Relaxed structures: Fm-3m SrF2(111) on R-3m RbDyO2(0001)

3 cells of SrF2(111) on 4 of RbDyO2(0001), with [11-2] along [1-210]; the film is strained by −2.0% and −2.0% in the plane and +1.8% along its normal. The learned potential PET-MAD placed the film on the substrate, for up to three pairs of terminations. DFT then relaxed up to 6 Å on each side of the interface, with the rest of the substrate held and the rest of the film rigid, and the same atoms of each slab alone.

The interface (12 Dy, 36 F, 24 O, 12 Rb and 18 Sr atoms), relaxed in r2SCAN+rVV10:
102
Lattice="-6.9329 0 0 3.4664 -6.0041 0 0 0 53.76" pbc="T T F"
Rb -1.863 -3.079 6.705
Rb -3.597 -0.077 6.705
O -0.069 -4.04 8.54
O -1.802 -1.038 8.54
O -3.426 -3.976 8.651
O -5.159 -0.974 8.651
Dy 1.74 -4.997 9.635
Dy 0.006 -1.995 9.635
Dy -1.749 -5.01 9.782
Dy -3.482 -2.008 9.782
O 0.02 -5.989 10.903
O -1.713 -2.987 10.903
O 1.694 -3.023 10.851
O -0.04 -0.021 10.851
Rb -3.466 -4.003 12.95
Rb 0 -4.003 12.95
Rb -5.2 -1.001 12.95
Rb -1.733 -1.001 12.95
O -1.733 -5.003 15.043
O 1.733 -5.003 15.043
O -3.466 -2.001 15.043
O 0 -2.001 15.043
Dy -1.733 -3.002 16.188
Dy 1.733 -3.002 16.188
Dy -3.466 0 16.188
Dy 0 0 16.188
O -3.466 -4.003 17.332
O 0 -4.003 17.332
O -5.2 -1.001 17.332
O -1.733 -1.001 17.332
Rb -1.733 -5.003 19.425
Rb 1.733 -5.003 19.425
Rb -3.466 -2.001 19.425
Rb 0 -2.001 19.425
O -1.761 -3.024 21.49
O -3.498 -0.021 21.493
O -3.427 -5.989 21.55
O -5.164 -2.983 21.551
Dy 0.011 -4 22.589
Dy -1.722 -0.999 22.587
Dy -3.482 -4.015 22.741
Dy -5.215 -1.015 22.745
O 1.685 -5.035 23.73
O -0.053 -2.035 23.744
O -3.396 -1.969 23.846
O -1.662 -4.966 23.857
Rb 0.129 -5.934 25.597
Rb -1.623 -2.931 25.619
F -0.59 -4.758 28.326
F -4.026 -2.742 28.377
F -0.629 -0.783 28.361
Sr -2.916 -4.774 29.176
Sr 0.579 -2.753 29.182
Sr -2.901 -0.764 29.255
F 1.717 -4.757 30.084
F -1.735 -2.78 30.087
F -5.222 -0.75 30.084
F -2.907 -4.766 31.7
F 0.57 -2.759 31.701
F -2.901 -0.762 31.723
Sr 1.723 -4.758 32.588
Sr -1.743 -2.769 32.583
Sr -5.219 -0.759 32.588
F -0.591 -4.764 33.454
F -4.057 -2.762 33.454
F -0.591 -0.761 33.454
F 1.72 -4.763 35.109
F -1.747 -2.761 35.109
F -5.213 -0.76 35.109
Sr -0.591 -4.763 35.979
Sr -4.057 -2.762 35.979
Sr -0.591 -0.76 35.979
F -2.902 -4.764 36.849
F 0.565 -2.762 36.849
F -2.901 -0.761 36.849
F -0.591 -4.763 38.504
F -4.058 -2.761 38.504
F -0.591 -0.76 38.504
Sr -2.901 -4.763 39.374
Sr 0.565 -2.762 39.374
Sr -2.901 -0.76 39.374
F 1.72 -4.764 40.244
F -1.746 -2.762 40.244
F -5.212 -0.761 40.244
F -2.902 -4.763 41.899
F 0.564 -2.761 41.899
F -2.902 -0.76 41.899
Sr 1.716 -4.763 42.771
Sr -1.75 -2.761 42.771
Sr -5.217 -0.76 42.771
F -0.589 -4.762 43.647
F -4.055 -2.761 43.647
F -0.589 -0.76 43.647
F 1.721 -4.766 45.271
F -1.746 -2.764 45.271
F -5.212 -0.763 45.271
Sr -0.591 -4.767 46.151
Sr -4.057 -2.765 46.151
Sr -0.591 -0.764 46.151
F -2.899 -4.763 47.015
F 0.567 -2.762 47.015
F -2.899 -0.761 47.015

The strained slab of Fm-3m SrF2(111) alone (36 F and 18 Sr atoms), relaxed in r2SCAN+rVV10:
54
Lattice="-6.9329 0 0 3.4664 -6.0041 0 0 0 32" pbc="T T F"
F -0.588 -4.768 6.66
F -4.054 -2.767 6.66
F -0.588 -0.765 6.66
Sr -2.899 -4.768 7.526
Sr 0.567 -2.766 7.526
Sr -2.899 -0.765 7.526
F 1.724 -4.767 8.406
F -1.742 -2.766 8.406
F -5.209 -0.765 8.406
F -2.899 -4.766 10.028
F 0.567 -2.764 10.028
F -2.899 -0.763 10.028
Sr 1.723 -4.765 10.905
Sr -1.744 -2.764 10.905
Sr -5.21 -0.762 10.905
F -0.588 -4.765 11.779
F -4.055 -2.764 11.779
F -0.588 -0.762 11.779
F 1.722 -4.764 13.434
F -1.744 -2.763 13.434
F -5.21 -0.761 13.434
Sr -0.588 -4.764 14.304
Sr -4.055 -2.763 14.304
Sr -0.588 -0.761 14.304
F -2.899 -4.765 15.174
F 0.567 -2.764 15.174
F -2.899 -0.762 15.174
F -0.589 -4.764 16.829
F -4.055 -2.763 16.829
F -0.589 -0.761 16.829
Sr -2.899 -4.764 17.699
Sr 0.568 -2.763 17.699
Sr -2.899 -0.761 17.699
F 1.723 -4.765 18.569
F -1.744 -2.764 18.569
F -5.21 -0.762 18.569
F -2.9 -4.764 20.224
F 0.567 -2.763 20.224
F -2.9 -0.761 20.224
Sr 1.719 -4.764 21.096
Sr -1.748 -2.763 21.096
Sr -5.214 -0.761 21.096
F -0.586 -4.763 21.972
F -4.053 -2.762 21.972
F -0.586 -0.761 21.972
F 1.723 -4.767 23.596
F -1.743 -2.766 23.596
F -5.21 -0.764 23.596
Sr -0.588 -4.768 24.477
Sr -4.055 -2.767 24.477
Sr -0.588 -0.765 24.477
F -2.897 -4.765 25.34
F 0.57 -2.763 25.34
F -2.897 -0.762 25.34
